Relaxed crystal structures

LiMg2Mn3O8 (Cm), relaxed in r2SCAN+U:
{"group": "Cm", "cell": {"a": 10.272, "b": 5.749, "c": 5.816, "beta": 123.64}, "sites": [["Li", "2a", 0, 0, 0], ["Mg", "2a", 0.2189, 0, 0.7404], ["Mg", "2a", 0.6066, 0, 0.3642], ["Mn", "2a", 0.6077, 0, 0.8691], ["Mn", "4b", 0.356, 0.2532, 0.3655], ["O", "2a", 0.3469, 0, 0.5773], ["O", "2a", 0.3655, 0, 0.1517], ["O", "2a", 0.8496, 0, 0.5774], ["O", "2a", 0.8693, 0, 0.1626], ["O", "4b", 0.0815, 0.2706, 0.604], ["O", "4b", 0.1365, 0.2692, 0.1302]]}

LiMg2MnO4 (C2/c), relaxed in r2SCAN+U:
{"group": "C2/c", "cell": {"a": 10.1, "b": 5.973, "c": 5.976, "beta": 126.48}, "sites": [["Mn", "4c", 0.25, 0.25, 0], ["Mg", "4d", 0.25, 0.25, 0.5], ["Li", "4a", 0, 0, 0], ["Mg", "4b", 0, 0.5, 0], ["O", "4e", 0, 0.7431, 0.25], ["O", "4e", 0, 0.2661, 0.25], ["O", "8f", 0.2504, 0.4817, 0.7687]]}

LiMg2MnO4 (P4/mmm), relaxed in r2SCAN+U:
{"group": "P4/mmm", "cell": {"a": 4.099, "c": 4.248}, "sites": [["Li", "1a", 0, 0, 0], ["Mg", "2e", 0, 0.5, 0.5], ["Mn", "1c", 0.5, 0.5, 0], ["O", "1b", 0, 0, 0.5], ["O", "1d", 0.5, 0.5, 0.5], ["O", "2f", 0, 0.5, 0]]}

MgMnO3 (R3c), relaxed in r2SCAN:
{"group": "R3c", "cell": {"a": 4.973, "c": 13.176}, "sites": [["Mn", "6a", 0, 0, 0], ["Mg", "6a", 0, 0, 0.2901], ["O", "18b", 0.0515, 0.3464, 0.0697]]}
